Relaxed surfaces of Mn4GeSi3 (P21)

Miller indices refer to the conventional cell with roughly a = 4.6 Å, b = 4.6 Å, c = 9.2 Å, beta = 90.4°. A slab's termination, or an adsorbate's site, needn't be the most stable one. Unless it was free, the lattice is the bulk crystal's, which may come from another functional.

A (001) slab (4 Ge, 16 Mn and 12 Si atoms, net moment 36.3 μB), relaxed in r2SCAN with the first 16 atoms held:
32
Lattice="4.6048 0 0 0 4.6042 0 0 0 31.4183" pbc="T T F"
Mn 0.556 0.617 11.791
Si 1.498 2.996 11.872
Si 2.931 0.694 12.718
Mn 3.873 2.919 12.799
Si 0.625 1.571 14.124
Mn 1.57 3.97 14.05
Si 3.803 3.896 14.978
Mn 2.856 1.664 15.059
Mn 0.501 0.658 16.359
Ge 1.47 3.028 16.444
Ge 2.901 0.725 17.366
Mn 3.87 2.961 17.45
Mn 1.515 3.966 18.75
Si 0.567 1.594 18.831
Si 3.746 3.873 19.685
Mn 2.8 1.668 19.759
Ge 1.515 2.85 7.035
Mn 0.597 0.52 7.224
Ge 2.946 0.726 8.048
Mn 3.901 2.953 8.2
Mn 1.559 3.936 9.517
Si 0.634 1.597 9.616
Si 3.801 3.892 10.432
Mn 2.86 1.66 10.529
Mn 0.505 0.615 21.028
Si 1.445 2.977 21.132
Si 2.87 0.677 21.92
Mn 3.811 2.927 21.996
Mn 1.501 3.956 23.323
Si 0.564 1.57 23.439
Mn 2.826 1.808 24.227
Si 3.774 4.106 24.173

A (100) slab (6 Ge, 24 Mn and 18 Si atoms, net moment 56.6 μB), relaxed in r2SCAN:
48
Lattice="4.6042 0 0 0 9.219 0 0 0 26.8279" pbc="T T F"
Ge 0.81 0.546 6.92
Mn 1.614 2.933 7.191
Mn 1.652 7.428 7.199
Si 0.585 5.145 7.319
Mn 3.061 0.522 7.975
Si 3.857 2.881 8.015
Si 3.919 7.214 7.993
Mn 2.858 5.105 8.241
Mn 0.657 8.716 9.367
Si 1.61 1.841 9.489
Mn 0.651 4.057 9.522
Si 1.546 6.437 9.565
Ge 3.01 8.723 10.29
Mn 3.979 1.81 10.433
Si 3.007 4.125 10.384
Mn 3.951 6.336 10.465
Ge 0.726 0.415 11.822
Mn 1.674 2.798 11.755
Si 0.694 4.998 11.847
Mn 1.674 7.342 11.783
Si 3.879 2.733 12.675
Si 3.897 7.242 12.716
Mn 2.965 0.482 12.79
Mn 2.918 5.062 12.777
Mn 0.663 8.62 14.038
Si 1.595 1.86 14.112
Mn 0.616 4.04 14.051
Si 1.577 6.369 14.153
Mn 3.976 1.76 15.045
Si 2.996 4.104 14.981
Ge 3.028 8.687 15.006
Mn 3.976 6.304 15.073
Mn 1.649 2.766 16.363
Si 0.705 4.977 16.444
Mn 1.677 7.292 16.395
Ge 0.708 0.379 16.538
Si 3.848 2.665 17.263
Mn 2.953 5.045 17.306
Si 3.912 7.261 17.339
Mn 2.959 0.386 17.461
Mn 0.556 3.997 18.587
Si 1.617 1.888 18.835
Si 1.555 6.221 18.813
Mn 0.759 8.58 18.853
Si 2.887 3.957 19.509
Mn 3.954 1.674 19.629
Mn 3.917 6.169 19.637
Ge 3.112 8.556 19.908

A (010) slab (6 Ge, 24 Mn and 18 Si atoms, net moment 57.4 μB), relaxed in r2SCAN with the first 16 atoms held:
48
Lattice="4.6048 0 0 0.0586 9.2188 0 0 0 26.8416" pbc="T T F"
Mn 3.991 4.105 11.744
Si 1.615 5.032 11.822
Mn 4.046 8.673 11.786
Ge 1.587 0.461 11.853
Si 3.92 1.927 12.721
Si 3.922 6.438 12.699
Mn 1.687 2.854 12.795
Mn 1.69 7.374 12.791
Mn 0.673 5.114 14.046
Mn 0.618 0.546 14.088
Si 3.049 4.187 14.124
Ge 3.076 8.758 14.155
Si 0.742 2.78 15.001
Si 0.743 7.292 15.024
Mn 2.973 1.845 15.093
Mn 2.976 6.364 15.097
Ge 1.229 0.558 6.864
Mn 4.242 4.281 7.198
Si 1.907 5.114 7.191
Mn 3.618 8.876 7.198
Si 4.094 2.038 7.967
Mn 1.82 2.861 8.086
Si 3.74 6.549 8.073
Mn 1.441 7.426 8.066
Mn 0.711 5.176 9.447
Mn 0.591 0.493 9.459
Si 3.072 4.223 9.522
Ge 2.974 8.702 9.594
Si 0.76 2.796 10.306
Mn 3.005 1.845 10.424
Si 0.709 7.302 10.417
Mn 2.954 6.364 10.521
Mn 4.026 4.098 16.316
Si 1.656 5.03 16.41
Mn 3.994 8.689 16.48
Ge 1.578 0.471 16.601
Si 4.039 6.384 17.219
Si 3.87 1.942 17.333
Mn 1.615 2.893 17.374
Mn 1.769 7.349 17.391
Si 3.186 4.272 18.662
Mn 0.878 5.118 18.702
Mn 0.423 0.542 18.86
Ge 2.801 8.868 19.355
Mn 2.669 2.05 19.622
Si 0.403 2.864 19.62
Mn 3.297 6.484 19.574
Si 0.992 7.283 19.772

A (011) slab (6 Ge, 24 Mn and 18 Si atoms, net moment 58.7 μB), relaxed in r2SCAN with the first 16 atoms held:
48
Lattice="4.6048 0 0 0.0586 10.3047 0 0 0 25.2161" pbc="T T F"
Si 0.684 3.103 11.27
Mn 1.687 8.442 11.259
Mn 0.614 0.717 11.369
Ge 1.587 5.88 11.485
Si 3.92 7.579 11.608
Mn 2.917 2.306 11.75
Mn 3.987 4.949 11.875
Si 3.049 10.227 11.853
Si 0.742 9.361 13.265
Mn 1.632 4.236 13.355
Mn 0.618 6.954 13.447
Si 1.556 1.708 13.534
Si 3.863 3.358 13.69
Mn 2.973 8.566 13.766
Mn 3.932 0.844 13.879
Ge 3.018 6.083 13.957
Ge 1.659 3.327 6.89
Mn 1.745 6.2 7.145
Si 0.61 1.023 7.155
Mn 0.644 8.931 7.252
Si 4.027 5.766 7.424
Mn 2.902 0.318 7.611
Mn 3.966 2.994 7.71
Si 2.968 8.192 7.72
Mn 1.638 2.171 9.219
Si 0.724 7.252 9.179
Mn 0.681 4.822 9.292
Si 1.636 9.979 9.447
Si 3.886 1.314 9.564
Mn 2.97 6.517 9.642
Ge 3.027 4.043 9.793
Mn 3.991 9.086 9.755
Mn 1.603 0.196 15.382
Si 0.686 5.149 15.404
Mn 0.587 2.75 15.461
Ge 1.635 7.943 15.667
Si 3.92 9.62 15.726
Mn 2.934 4.377 15.846
Si 2.942 2.005 15.914
Mn 4.006 7.042 16.056
Si 0.59 1.145 17.413
Mn 1.811 6.22 17.526
Si 1.496 3.607 17.637
Mn 0.636 9.043 17.637
Si 4.092 5.417 17.826
Mn 2.871 0.355 17.883
Mn 3.81 3.026 17.954
Ge 2.988 8.212 18.337
